Relaxed structures: BaNiSi

The outermost plane of Si on both faces of a (001) film of BaNiSi was replaced by Ga, Ge or Pb. The film has 12 atoms in its cell. They relaxed, at the in-plane lattice that an earlier step gave it.

A (001) film of BaNiSi, about 8 Å thick (on the ordered crystal's own axes), relaxed in PBEsol:
12
Lattice="6.2427 -0.0001 0 -1.7219 6.0005 0 0 0 19.3677" pbc="T T F"
Si 3.819 5.069 6.547
Ni 0.571 0.758 7.07
Ba 3.746 1.834 7.565
Ba 0.73 4.107 7.565
Ni 3.957 5.252 8.73
Si 0.739 0.98 9.191
Si 2.999 3.981 10.177
Ni 1.697 2.252 10.638
Ba 4.712 1.106 11.803
Ba -0.236 4.835 11.803
Ni 2.832 3.758 12.298
Si 1.559 2.069 12.82

A (001) film of BaNiSi, about 8 Å thick (on the ordered crystal's own axes), with Ga for the outermost Si, relaxed in PBEsol:
12
Lattice="6.2427 -0.0001 0 -1.7219 6.0005 0 0 0 19.2733" pbc="T T F"
Ga 3.792 5.033 6.383
Ni 0.598 0.794 7.038
Ba 3.739 1.772 7.607
Ba 0.672 4.082 7.607
Ni 3.994 5.301 8.677
Si 0.768 1.019 9.179
Si 3.028 4.019 10.094
Ni 1.733 2.301 10.597
Ba 4.655 1.082 11.667
Ba -0.244 4.773 11.667
Ni 2.859 3.795 12.236
Ga 1.531 2.032 12.89

A (001) film of BaNiSi, about 8 Å thick (on the ordered crystal's own axes), with Ge for the outermost Si, relaxed in PBEsol:
12
Lattice="6.2427 -0.0001 0 -1.7219 6.0005 0 0 0 19.2733" pbc="T T F"
Ge 3.801 5.045 6.409
Ni 0.583 0.774 7.037
Ba 3.741 1.826 7.527
Ba 0.724 4.099 7.527
Ni 3.968 5.266 8.675
Si 0.747 0.991 9.157
Si 3.007 3.991 10.116
Ni 1.707 2.266 10.599
Ba 4.706 1.099 11.746
Ba -0.242 4.826 11.746
Ni 2.844 3.774 12.237
Ge 1.54 2.045 12.864

A (001) film of BaNiSi, about 8 Å thick (on the ordered crystal's own axes), with Pb for the outermost Si, relaxed in PBEsol:
12
Lattice="6.2427 -0.0001 0 -1.7219 6.0005 0 0 0 19.2733" pbc="T T F"
Pb 3.789 5.03 5.99
Ni 0.637 0.846 7.092
Ba 3.709 1.765 7.599
Ba 0.673 4.052 7.599
Ni 3.995 5.302 8.607
Si 0.758 1.007 9.236
Si 3.019 4.007 10.037
Ni 1.735 2.302 10.666
Ba 4.656 1.052 11.674
Ba -0.273 4.765 11.674
Ni 2.897 3.846 12.181
Pb 1.529 2.03 13.283
